Relaxed structures from a DFT study of Cr on Si's site in SiC (P63mc)

They can include metastable forms and reference structures, such as a clean host or a free molecule. Learned potentials proposed many of the starting structures, and made any amorphous part.

A periodic cell (C200CrSi199, charge -1, net moment 3 μB), relaxed in HSE06:
400
Lattice="15.3638 0 0 -7.6819 13.3055 0 0 0 20.1123" pbc="T T T"
Si 3.071 0.001 0.019
Si 6.147 0.002 -0.001
Si 9.218 0.001 0
Si 12.291 0 0.001
Si 15.362 0 0.001
Si -1.536 2.66 0.001
Si 1.535 2.662 0
Si 4.613 2.663 -0.002
Si 7.683 2.662 -0.001
Si 10.756 2.661 0
Si -3.072 5.321 0
Si 0 5.322 0
Si 3.074 5.321 0.003
Si 6.147 5.322 0
Si 9.219 5.321 -0.001
Si -4.609 7.982 -0.001
Si -1.537 7.983 0
Si 1.536 7.983 0.002
Si 4.61 7.983 0.002
Si 7.683 7.982 0
Si -3.074 10.642 -0.001
Si -0.002 10.645 0.002
Si 3.073 10.645 0.002
Si 6.147 10.644 0.003
Si 9.218 10.64 -0.002
C 3.069 0.002 1.912
C 6.152 0.004 1.875
C 9.219 0.001 1.884
C 12.289 0 1.884
C 15.357 0 1.878
C -1.535 2.66 1.885
C 1.533 2.666 1.878
C 4.62 2.668 1.873
C 7.685 2.662 1.883
C 10.756 2.661 1.885
C -3.072 5.321 1.885
C -0.001 5.323 1.884
C 3.074 5.322 1.887
C 6.149 5.324 1.883
C 9.22 5.321 1.884
C -1.537 7.982 1.884
C 1.536 7.984 1.886
C 4.61 7.983 1.886
C 7.682 7.979 1.883
C 10.755 7.98 1.883
C -3.073 10.637 1.875
C -0.001 10.645 1.887
C 3.072 10.644 1.886
C 6.146 10.643 1.887
C 9.217 10.631 1.873
Si 0.005 1.771 2.516
Si 3.08 1.802 2.524
Si 6.146 1.775 2.514
Si 9.219 1.774 2.515
Si 12.293 1.773 2.515
Si -1.535 4.434 2.515
Si 1.535 4.436 2.518
Si 4.615 4.437 2.521
Si 7.683 4.435 2.515
Si 10.756 4.434 2.515
Si -3.073 7.095 2.515
Si -0.002 7.096 2.516
Si 3.073 7.096 2.517
Si 6.147 7.095 2.516
Si 9.219 7.095 2.515
Si -4.61 9.756 2.514
Si -1.539 9.756 2.518
Si 1.534 9.758 2.516
Si 4.609 9.757 2.517
Si 7.683 9.751 2.521
Si -6.166 12.398 2.524
Si -3.057 12.409 2.517
Si 0 12.422 2.518
Si 3.072 12.42 2.516
Si 6.144 12.419 2.518
C 0.005 1.771 4.407
C 6.15 1.782 4.403
C 9.222 1.776 4.406
C 12.292 1.774 4.407
C 3.095 1.931 4.367
C -1.536 4.434 4.407
C 7.686 4.437 4.406
C 10.756 4.434 4.406
C 1.524 4.457 4.408
C 4.631 4.465 4.41
C -3.073 7.092 4.406
C -0.002 7.098 4.406
C 3.071 7.101 4.407
C 6.146 7.096 4.406
C 9.218 7.091 4.406
C -4.614 9.749 4.403
C -1.533 9.741 4.408
C 7.667 9.724 4.41
C 1.534 9.758 4.407
C 4.605 9.756 4.407
C -6.27 12.32 4.367
C -2.982 12.365 4.369
C 0.015 12.423 4.408
C 3.07 12.419 4.406
C 6.121 12.418 4.408
Cr 3.052 0.012 4.968
Si 6.142 0.001 5.021
Si 9.22 0.001 5.028
Si 12.283 -0.001 5.028
Si -1.53 2.657 5.027
Si 1.546 2.678 5.024
Si 4.612 2.682 5.024
Si 7.682 2.661 5.025
Si 10.757 2.661 5.027
Si -3.072 5.32 5.027
Si -0.003 5.329 5.028
Si 3.077 5.324 5.024
Si 6.152 5.332 5.029
Si 9.22 5.321 5.027
Si -4.61 7.983 5.025
Si -1.536 7.981 5.028
Si 1.534 7.985 5.026
Si 4.609 7.983 5.026
Si 7.677 7.973 5.029
Si -3.075 10.646 5.021
Si -0.005 10.647 5.025
Si 3.07 10.645 5.026
Si 6.146 10.64 5.025
Si 9.202 10.631 5.024
Si 7.672 13.289 5.025
C 6.143 0.004 6.913
C 9.217 0.002 6.915
C 12.287 0.001 6.916
C 15.357 0 6.916
C -1.537 2.661 6.915
C 1.533 2.667 6.916
C 4.612 2.671 6.916
C 7.682 2.663 6.914
C 10.755 2.661 6.915
C -3.073 5.322 6.915
C -0.003 5.325 6.916
C 3.072 5.324 6.914
C 6.149 5.325 6.917
C 9.219 5.321 6.915
C -1.539 7.983 6.915
C 1.534 7.985 6.914
C 4.608 7.984 6.914
C 7.681 7.979 6.917
C 10.753 7.982 6.914
C -3.078 10.644 6.913
C -0.004 10.646 6.913
C 3.07 10.645 6.914
C 6.143 10.644 6.914
C 9.211 10.636 6.916
C 3.064 0.004 6.984
Si 1.538 0.886 7.544
Si 4.595 0.889 7.532
Si 7.676 0.887 7.54
Si 10.752 0.887 7.543
Si 13.828 0.885 7.541
Si 0.001 3.549 7.541
Si 3.073 3.546 7.539
Si 6.143 3.549 7.542
Si 9.217 3.547 7.541
Si 12.292 3.547 7.541
Si -1.538 6.211 7.543
Si 1.536 6.21 7.54
Si 4.609 6.209 7.54
Si 7.682 6.209 7.545
Si 10.755 6.21 7.541
Si -3.076 8.875 7.54
Si -0.004 8.873 7.54
Si 3.071 8.871 7.54
Si 6.146 8.87 7.54
Si 9.216 8.871 7.542
Si -4.618 11.543 7.532
Si -1.545 11.536 7.536
Si 1.532 11.533 7.54
Si 4.608 11.532 7.54
Si 7.683 11.532 7.539
C 1.527 0.892 9.444
C 4.615 0.893 9.44
C 7.682 0.888 9.435
C 10.753 0.887 9.436
C 13.824 0.888 9.436
C 3.072 3.548 9.436
C 9.218 3.548 9.435
C 12.29 3.548 9.435
C -0.002 3.55 9.436
C 6.147 3.55 9.437
C -1.538 6.21 9.436
C 1.536 6.21 9.434
C 4.609 6.21 9.435
C 7.682 6.209 9.438
C 10.754 6.209 9.435
C -3.074 8.869 9.435
C -0.001 8.871 9.434
C 3.072 8.871 9.434
C 6.145 8.87 9.435
C 9.217 8.868 9.437
C -4.611 11.523 9.44
C -1.539 11.533 9.434
C 1.535 11.532 9.434
C 4.608 11.531 9.434
C 7.681 11.532 9.436
Si 3.073 0 10.044
Si -0.001 0.001 10.056
Si 6.143 0.003 10.054
Si 9.216 0.001 10.054
Si 12.29 0 10.054
Si -1.537 2.661 10.054
Si 1.534 2.661 10.056
Si 4.61 2.66 10.054
Si 7.681 2.661 10.054
Si 10.754 2.661 10.054
Si -3.073 5.322 10.054
Si -0.001 5.322 10.054
Si 3.072 5.321 10.054
Si 6.145 5.322 10.055
Si 9.218 5.322 10.055
Si -4.61 7.984 10.054
Si -1.538 7.984 10.054
Si 1.535 7.984 10.053
Si 4.609 7.983 10.054
Si 7.682 7.983 10.055
Si -6.144 10.644 10.054
Si -3.077 10.645 10.054
Si -0.004 10.646 10.052
Si 3.071 10.645 10.053
Si 6.146 10.645 10.054
C 3.072 0 11.939
C 6.146 0 11.943
C 9.218 0 11.942
C 12.29 0 11.942
C 15.362 -0.001 11.944
C -1.537 2.661 11.942
C 1.536 2.663 11.944
C 4.609 2.663 11.944
C 7.682 2.661 11.942
C 10.754 2.661 11.942
C -3.073 5.322 11.942
C 0 5.323 11.942
C 3.072 5.323 11.942
C 6.145 5.323 11.943
C 9.218 5.322 11.942
C -4.61 7.983 11.942
C -1.537 7.984 11.942
C 1.536 7.984 11.941
C 4.608 7.984 11.942
C 7.681 7.983 11.943
C -3.072 10.644 11.943
C -0.001 10.645 11.941
C 3.072 10.644 11.941
C 6.144 10.644 11.942
C 9.216 10.644 11.944
Si 0 1.774 12.57
Si 3.072 1.773 12.568
Si 6.144 1.774 12.569
Si 9.218 1.774 12.569
Si 12.291 1.774 12.569
Si -1.536 4.435 12.569
Si 1.536 4.435 12.571
Si 4.608 4.435 12.57
Si 7.681 4.435 12.569
Si 10.754 4.435 12.57
Si -3.073 7.097 12.569
Si -0.001 7.097 12.569
Si 3.072 7.097 12.569
Si 6.145 7.097 12.57
Si 9.218 7.097 12.569
Si -4.61 9.758 12.569
Si -1.537 9.758 12.57
Si 1.535 9.758 12.569
Si 4.608 9.758 12.569
Si 7.681 9.758 12.571
Si -6.145 12.419 12.568
Si -3.074 12.419 12.568
Si -0.001 12.419 12.57
Si 3.072 12.418 12.569
Si 6.145 12.418 12.571
C 0 1.774 14.463
C 3.072 1.774 14.462
C 6.145 1.774 14.462
C 9.218 1.774 14.462
C 12.291 1.774 14.462
C -1.536 4.435 14.462
C 1.536 4.436 14.463
C 4.609 4.436 14.463
C 7.681 4.435 14.462
C 10.755 4.435 14.462
C -3.073 7.096 14.462
C 0 7.097 14.462
C 3.072 7.097 14.462
C 6.145 7.097 14.462
C 9.218 7.096 14.462
C -4.61 9.757 14.462
C -1.537 9.757 14.463
C 1.536 9.757 14.462
C 4.608 9.757 14.462
C 7.681 9.757 14.463
C -6.146 12.419 14.462
C -3.073 12.419 14.462
C 0 12.418 14.463
C 3.072 12.418 14.462
C 6.145 12.418 14.463
Si 0 0 15.084
Si 3.072 0 15.084
Si 6.144 0 15.084
Si 9.218 0 15.083
Si 12.291 -0.001 15.083
Si -1.536 2.661 15.083
Si 1.536 2.661 15.084
Si 4.609 2.661 15.084
Si 7.682 2.661 15.082
Si 10.755 2.661 15.083
Si -3.073 5.322 15.083
Si 0 5.323 15.083
Si 3.072 5.323 15.084
Si 6.145 5.323 15.083
Si 9.218 5.322 15.083
Si -4.609 7.983 15.082
Si -1.536 7.984 15.083
Si 1.536 7.984 15.084
Si 4.609 7.983 15.084
Si 7.681 7.983 15.083
Si -6.146 10.645 15.084
Si -3.074 10.645 15.084
Si 0 10.644 15.084
Si 3.072 10.644 15.084
Si 6.145 10.644 15.084
C 0 0 16.97
C 3.072 0 16.969
C 6.145 0 16.969
C 9.218 0 16.968
C 12.291 0 16.969
C -1.537 2.661 16.968
C 1.536 2.661 16.97
C 4.609 2.661 16.97
C 7.683 2.661 16.967
C 10.755 2.661 16.968
C -3.073 5.322 16.968
C 0 5.323 16.969
C 3.073 5.323 16.969
C 6.145 5.323 16.968
C 9.219 5.322 16.968
C -4.609 7.982 16.967
C -1.536 7.983 16.968
C 1.536 7.983 16.97
C 4.609 7.983 16.97
C 7.681 7.983 16.968
C -6.145 10.644 16.97
C -3.074 10.645 16.969
C 0 10.644 16.969
C 3.072 10.644 16.97
C 6.145 10.644 16.969
Si 1.537 0.886 17.602
Si 4.607 0.886 17.602
Si 7.682 0.887 17.597
Si 10.755 0.887 17.599
Si 13.827 0.887 17.598
Si 0 3.548 17.598
Si 3.073 3.548 17.6
Si 6.146 3.548 17.597
Si 9.219 3.548 17.598
Si 12.291 3.548 17.599
Si -1.536 6.209 17.599
Si 1.537 6.209 17.6
Si 4.609 6.209 17.6
Si 7.682 6.209 17.598
Si 10.755 6.209 17.598
Si -3.073 8.87 17.597
Si 0 8.87 17.6
Si 3.073 8.87 17.6
Si 6.146 8.87 17.6
Si 9.218 8.869 17.597
Si -4.61 11.533 17.602
Si -1.537 11.531 17.599
Si 1.536 11.531 17.6
Si 4.609 11.531 17.6
Si 7.682 11.531 17.6
C 1.537 0.887 19.493
C 4.607 0.887 19.493
C 7.684 0.888 19.486
C 10.755 0.887 19.489
C 13.826 0.887 19.487
C -0.001 3.549 19.487
C 3.073 3.549 19.489
C 6.149 3.549 19.485
C 9.22 3.548 19.488
C 12.292 3.548 19.489
C -1.536 6.209 19.489
C 1.537 6.209 19.491
C 4.61 6.209 19.49
C 7.683 6.208 19.488
C 10.756 6.208 19.488
C -3.073 8.868 19.486
C 0 8.87 19.49
C 3.073 8.87 19.491
C 6.146 8.87 19.49
C 9.219 8.867 19.485
C -4.61 11.533 19.493
C -1.536 11.531 19.488
C 1.536 11.531 19.49
C 4.609 11.531 19.491
C 7.681 11.53 19.489

A periodic cell (C200CrSi199, charge +1, net moment 1 μB), relaxed in DD-r2SCAN (15.1% exact exchange):
400
Lattice="15.3472 0 0 -7.6736 13.2911 0 0 0 20.0951" pbc="T T T"
Si 3.069 5.317 -0.001
Si 6.138 5.317 -0.001
Si 4.604 7.974 -0.001
Si -3.07 10.634 -0.002
Si 3.066 10.631 -0.002
Si 6.142 10.631 -0.002
C 3.07 0.001 1.883
C 6.137 0.001 1.883
C -1.535 2.677 1.871
C 1.528 2.66 1.882
C 4.604 2.66 1.882
C 7.679 2.66 1.882
C 10.742 2.677 1.871
C -3.07 5.325 1.884
C -0.001 5.319 1.883
C 3.068 5.316 1.884
C 6.139 5.316 1.884
C 9.208 5.319 1.883
C -4.605 7.978 1.884
C -1.535 7.978 1.884
C 1.535 7.974 1.883
C 4.604 7.974 1.884
C 7.672 7.974 1.883
C -6.139 10.633 1.884
C -3.07 10.634 1.883
C -0.001 10.633 1.884
C 3.068 10.63 1.884
C 6.139 10.63 1.884
C -7.67 13.29 1.882
C 1.53 13.29 1.882
C 4.604 13.267 1.898
Si 0.013 1.756 2.522
Si 3.071 1.77 2.514
Si 6.136 1.77 2.514
Si 9.194 1.756 2.522
Cr 12.277 1.769 2.508
Si 1.535 4.433 2.515
Si 4.604 4.432 2.513
Si 7.672 4.433 2.515
Si -1.539 4.459 2.527
Si 10.747 4.459 2.527
Si -3.07 7.101 2.514
Si -0.001 7.094 2.514
Si 3.069 7.088 2.513
Si 6.138 7.088 2.513
Si 9.209 7.094 2.514
Si -4.603 9.749 2.513
Si -1.537 9.749 2.513
Si 1.529 9.744 2.515
Si 4.604 9.743 2.515
Si 7.678 9.744 2.515
Si -6.131 12.401 2.513
Si -3.07 12.405 2.513
Si -0.009 12.401 2.513
Si 3.042 12.392 2.524
Si 6.165 12.392 2.524
C 0.006 1.77 4.403
C 3.07 1.772 4.402
C 6.137 1.772 4.402
C 9.201 1.77 4.403
C 12.277 1.77 4.399
C -1.534 4.434 4.408
C 1.534 4.431 4.403
C 4.604 4.431 4.402
C 7.673 4.431 4.403
C 10.741 4.434 4.408
C -3.07 7.089 4.403
C -0.001 7.09 4.403
C 3.069 7.089 4.403
C 6.139 7.089 4.403
C 9.208 7.09 4.403
C -4.604 9.747 4.403
C -1.536 9.747 4.403
C 1.532 9.745 4.403
C 4.604 9.746 4.404
C 7.675 9.745 4.403
C -6.138 12.404 4.402
C -3.07 12.405 4.402
C -0.002 12.404 4.402
C 3.063 12.399 4.406
C 6.144 12.399 4.406
Si 3.071 0 5.026
Si 6.136 0 5.026
Si -1.509 2.667 5.023
Si 1.543 2.661 5.027
Si 4.604 2.66 5.025
Si 7.664 2.661 5.027
Si 10.717 2.667 5.023
Si -3.07 5.323 5.033
Si 0.005 5.322 5.03
Si 3.071 5.318 5.026
Si 6.137 5.318 5.026
Si 9.202 5.322 5.03
Si -4.605 7.977 5.027
Si -1.535 7.977 5.027
Si 1.534 7.973 5.026
Si 4.604 7.972 5.026
Si 7.673 7.973 5.026
Si -6.137 10.631 5.027
Si -3.07 10.633 5.026
Si -0.003 10.631 5.027
Si 3.066 10.622 5.029
Si 6.141 10.622 5.029
Si -7.667 13.287 5.032
Si 1.527 13.287 5.032
Si 4.604 13.258 5.024
C 0.001 0 6.909
C 3.069 0 6.908
C 6.138 0 6.908
C 9.206 0 6.909
C 12.277 0.002 6.901
C 1.535 2.658 6.907
C 4.604 2.658 6.907
C 7.672 2.658 6.907
C 10.743 2.657 6.902
C 13.811 2.657 6.902
C -3.07 5.318 6.91
C 0 5.318 6.909
C 3.069 5.317 6.908
C 6.138 5.317 6.908
C 9.207 5.318 6.909
C -4.605 7.975 6.908
C -1.535 7.975 6.908
C 1.534 7.975 6.908
C 4.604 7.974 6.908
C 7.673 7.975 6.908
C -6.139 10.633 6.908
C -3.07 10.633 6.908
C -0.001 10.633 6.908
C 3.068 10.632 6.909
C 6.139 10.632 6.909
Si 1.537 0.886 7.539
Si 4.604 0.886 7.538
Si 7.67 0.886 7.539
Si 10.74 0.885 7.536
Si 13.814 0.885 7.536
Si 0.003 3.546 7.537
Si 3.07 3.545 7.538
Si 6.137 3.545 7.538
Si 9.204 3.546 7.537
Si 12.277 3.546 7.535
Si -1.534 6.205 7.54
Si 1.536 6.203 7.539
Si 4.604 6.202 7.539
Si 7.671 6.203 7.539
Si 10.741 6.205 7.54
Si -3.07 8.862 7.539
Si -0.001 8.861 7.539
Si 3.069 8.859 7.539
Si 6.138 8.859 7.539
Si 9.208 8.861 7.539
Si -4.604 11.519 7.538
Si -1.536 11.519 7.538
Si 1.533 11.517 7.539
Si 4.604 11.514 7.537
Si 7.675 11.517 7.539
C 1.534 0.886 9.426
C 4.604 0.886 9.426
C 7.673 0.886 9.426
C 10.743 0.886 9.423
C 13.812 0.886 9.423
C -0.001 3.544 9.425
C 3.069 3.545 9.426
C 6.138 3.545 9.426
C 9.208 3.544 9.425
C 12.277 3.544 9.423
C -1.535 6.203 9.427
C 1.534 6.203 9.427
C 4.604 6.203 9.427
C 7.673 6.203 9.427
C 10.742 6.203 9.427
C -3.07 8.861 9.427
C 0 8.861 9.427
C 3.069 8.861 9.427
C 6.138 8.861 9.427
C 9.208 8.861 9.427
C -4.605 11.519 9.427
C -1.535 11.519 9.427
C 1.534 11.519 9.426
C 4.604 11.52 9.424
C 7.673 11.519 9.426
Si 0 0 10.047
Si 3.069 0 10.048
Si 6.138 0 10.048
Si 9.207 0 10.047
Si 12.277 0 10.047
Si -1.535 2.658 10.046
Si 1.535 2.658 10.048
Si 4.604 2.658 10.048
Si 7.672 2.658 10.048
Si 10.743 2.658 10.046
Si -3.07 5.317 10.047
Si 0 5.317 10.048
Si 3.069 5.317 10.049
Si 6.138 5.317 10.049
Si 9.208 5.317 10.048
Si -4.605 7.976 10.049
Si -1.535 7.976 10.049
Si 1.534 7.975 10.049
Si 4.604 7.974 10.049
Si 7.673 7.975 10.049
Si -6.139 10.633 10.048
Si -3.07 10.633 10.048
Si -0.001 10.633 10.048
Si 3.068 10.633 10.048
Si 6.139 10.633 10.048
C -0.001 0 11.93
C 3.069 0 11.931
C 6.138 0 11.931
C 9.208 0 11.93
C 12.277 0 11.93
C -1.535 2.658 11.929
C 1.534 2.659 11.931
C 4.604 2.659 11.931
C 7.673 2.659 11.931
C 10.743 2.658 11.929
C -3.07 5.316 11.93
C 0 5.317 11.931
C 3.069 5.317 11.932
C 6.138 5.317 11.932
C 9.208 5.317 11.931
C -4.605 7.975 11.932
C -1.535 7.975 11.932
C 1.534 7.975 11.932
C 4.604 7.975 11.932
C 7.673 7.975 11.932
C -6.14 10.633 11.932
C -3.07 10.633 11.932
C 0 10.633 11.932
C 3.069 10.633 11.931
C 6.138 10.633 11.931
Si 0 1.772 12.558
Si 3.069 1.773 12.559
Si 6.138 1.773 12.559
Si 9.207 1.772 12.558
Si 12.277 1.772 12.557
Si -1.535 4.431 12.558
Si 1.534 4.431 12.559
Si 4.604 4.431 12.56
Si 7.673 4.431 12.559
Si 10.742 4.431 12.558
Si -3.07 7.089 12.559
Si 0 7.089 12.559
Si 3.069 7.089 12.56
Si 6.138 7.089 12.56
Si 9.208 7.089 12.559
Si -4.605 9.747 12.56
Si -1.535 9.747 12.56
Si 1.534 9.747 12.56
Si 4.604 9.747 12.56
Si 7.673 9.747 12.56
Si -6.139 12.405 12.559
Si -3.07 12.405 12.56
Si -0.001 12.405 12.559
Si 3.069 12.405 12.558
Si 6.139 12.405 12.558
C 0 1.772 14.448
C 3.069 1.773 14.45
C 6.138 1.773 14.45
C 9.207 1.772 14.448
C 12.277 1.772 14.448
C -1.535 4.431 14.449
C 1.534 4.431 14.45
C 7.673 4.431 14.45
C 10.742 4.431 14.449
C -3.07 7.09 14.449
C 0 7.089 14.45
C 9.208 7.089 14.45
C -6.139 12.405 14.449
C -3.07 12.405 14.45
C -0.001 12.405 14.449
C 3.069 12.405 14.449
C 6.138 12.405 14.449
C 4.604 4.431 14.45
C 3.069 7.089 14.45
C 6.138 7.089 14.45
C -4.605 9.747 14.45
C -1.535 9.747 14.45
C 1.535 9.747 14.45
C 4.604 9.747 14.45
C 7.673 9.747 14.45
Si 0 0 15.067
Si 3.069 0 15.069
Si 6.138 0 15.069
Si 9.207 0 15.067
Si 12.277 0 15.065
Si -1.535 2.659 15.065
Si 1.535 2.659 15.068
Si 4.604 2.659 15.069
Si 7.672 2.659 15.068
Si 10.742 2.659 15.065
Si -3.07 5.318 15.066
Si 0 5.317 15.068
Si 3.069 5.317 15.07
Si 6.138 5.317 15.07
Si 9.207 5.317 15.068
Si -4.605 7.975 15.069
Si -1.535 7.975 15.069
Si 1.534 7.975 15.07
Si 4.604 7.975 15.07
Si 7.673 7.975 15.07
Si -6.139 10.633 15.069
Si -3.07 10.633 15.069
Si -0.001 10.633 15.069
Si 3.069 10.633 15.069
Si 6.138 10.633 15.069
C 0 0 16.953
C 3.069 0 16.955
C 6.138 0 16.955
C 9.207 0 16.953
C 12.277 0 16.953
C -1.535 2.659 16.952
C 1.534 2.659 16.954
C 4.604 2.659 16.955
C 7.673 2.659 16.954
C 10.742 2.659 16.952
C -3.07 5.319 16.952
C -0.001 5.318 16.954
C 3.069 5.317 16.955
C 6.138 5.317 16.955
C 9.208 5.318 16.954
C -4.605 7.976 16.955
C -1.535 7.976 16.955
C 1.534 7.975 16.955
C 4.604 7.975 16.956
C 7.673 7.975 16.955
C -6.139 10.633 16.955
C -3.07 10.634 16.955
C -0.001 10.633 16.955
C 3.069 10.634 16.957
C 6.138 10.634 16.957
Si 1.535 0.886 17.58
Si 4.604 0.887 17.581
Si 7.672 0.886 17.58
Si 10.74 0.885 17.571
Si 13.814 0.885 17.571
Si 0.001 3.546 17.575
Si 3.069 3.545 17.581
Si 6.138 3.545 17.581
Si 9.206 3.546 17.575
Si 12.277 3.548 17.57
Si -1.535 6.205 17.58
Si 1.535 6.203 17.581
Si 4.604 6.203 17.582
Si 7.672 6.203 17.581
Si 10.742 6.205 17.58
Si -3.07 8.862 17.582
Si -0.001 8.861 17.582
Si 3.069 8.86 17.582
Si 6.138 8.86 17.582
Si 9.208 8.861 17.582
Si -4.604 11.519 17.582
Si -1.536 11.519 17.582
Si 1.533 11.518 17.581
Si 4.604 11.519 17.579
Si 7.674 11.518 17.581
C 1.534 0.887 19.473
C 4.604 0.887 19.473
C 7.673 0.887 19.473
C 10.741 0.884 19.469
C 13.813 0.884 19.469
C -0.001 3.546 19.471
C 3.068 3.545 19.474
C 6.139 3.545 19.474
C 9.208 3.546 19.471
C 12.277 3.548 19.465
C -1.536 6.204 19.473
C 1.534 6.202 19.474
C 4.604 6.203 19.474
C 7.673 6.202 19.474
C 10.743 6.204 19.473
C -3.07 8.862 19.473
C 0 8.861 19.473
C 3.069 8.862 19.474
C 6.138 8.862 19.474
C 9.208 8.861 19.473
C -4.605 11.52 19.473
C -1.535 11.52 19.473
C 1.534 11.519 19.474
C 4.604 11.522 19.48
C 7.673 11.519 19.474
Si 3.07 0 20.092
Si 6.137 0 20.092
Si 12.277 0.007 20.069
Si 1.535 2.658 20.09
Si 4.604 2.658 20.092
Si 7.672 2.658 20.09
Si 10.745 2.657 20.06
Si 13.809 2.657 20.06
Si -3.07 5.323 20.09
Si -0.001 5.32 20.091
Si 9.209 5.32 20.091
Si -4.605 7.978 20.093
Si -1.535 7.978 20.093
Si 1.534 7.975 20.093
Si 7.674 7.975 20.093
Si -6.137 10.632 20.093
Si -0.003 10.632 20.093
Si -7.669 13.288 20.089
Si 1.529 13.288 20.089
